Relaxed structures: MoVSe3Te

In MoVSe3Te, one V atom in 4 was replaced by Fe, Sb or Bi. All runs used one cell of 24 atoms, in which the atoms and the lattice relaxed.

Fe substituting for V in MoVSe3Te (P3m1), 1 in 4, spin-polarized, relaxed in rev-vdW-DF2 (VASP):
{"group": "P3m1", "cell": {"a": 6.711, "c": 12.992}, "sites": [["Fe", "1a", 0, 0, 0.9876], ["Mo", "1c", "2/3", "1/3", 0.5055], ["Mo", "3d", 0.1666, 0.3332, 0.5056], ["Se", "1a", 0, 0, 0.6315], ["Se", "1c", "2/3", "1/3", 0.1108], ["Se", "1c", "2/3", "1/3", 0.8652], ["Se", "3d", 0.0001, 0.5, 0.6316], ["Se", "3d", 0.1639, 0.3278, 0.1058], ["Se", "3d", 0.1641, 0.3283, 0.8698], ["Te", "1a", 0, 0, 0.3592], ["Te", "3d", 0.0003, 0.5001, 0.359], ["V", "3d", 0.5021, 0.0042, 0.9875]]}

Sb substituting for V in MoVSe3Te (P3m1), 1 in 4, spin-polarized, relaxed in rev-vdW-DF2 (VASP):
{"group": "P3m1", "cell": {"a": 6.919, "c": 12.911}, "sites": [["Mo", "1c", "2/3", "1/3", 0.5049], ["Mo", "3d", 0.1667, 0.3335, 0.5051], ["Sb", "1a", 0, 0, 0.986], ["Se", "1a", 0, 0, 0.6291], ["Se", "1c", "2/3", "1/3", 0.1079], ["Se", "1c", "2/3", "1/3", 0.87], ["Se", "3d", 0.1802, 0.3604, 0.1158], ["Se", "3d", 0.1819, 0.3639, 0.8606], ["Se", "3d", 0.5003, 0.0007, 0.6286], ["Te", "1a", 0, 0, 0.3607], ["Te", "3d", 0.5002, 0.0004, 0.3607], ["V", "3d", 0.0053, 0.5026, 0.9889]]}

Bi substituting for V in MoVSe3Te (P3m1), 1 in 4, spin-polarized, relaxed in rev-vdW-DF2 (VASP):
{"group": "P3m1", "cell": {"a": 6.945, "c": 12.983}, "sites": [["Bi", "1a", 0, 0, 0.9869], ["Mo", "1c", "2/3", "1/3", 0.5049], ["Mo", "3d", 0.1667, 0.3333, 0.505], ["Se", "1a", 0, 0, 0.6281], ["Se", "1c", "2/3", "1/3", 0.1068], ["Se", "1c", "2/3", "1/3", 0.8707], ["Se", "3d", 0.1855, 0.371, 0.1178], ["Se", "3d", 0.1868, 0.3735, 0.8588], ["Se", "3d", 0.5003, 0.0007, 0.6276], ["Te", "1a", 0, 0, 0.3617], ["Te", "3d", 0.5003, 0.0006, 0.3619], ["V", "3d", 0.0062, 0.5031, 0.9886]]}
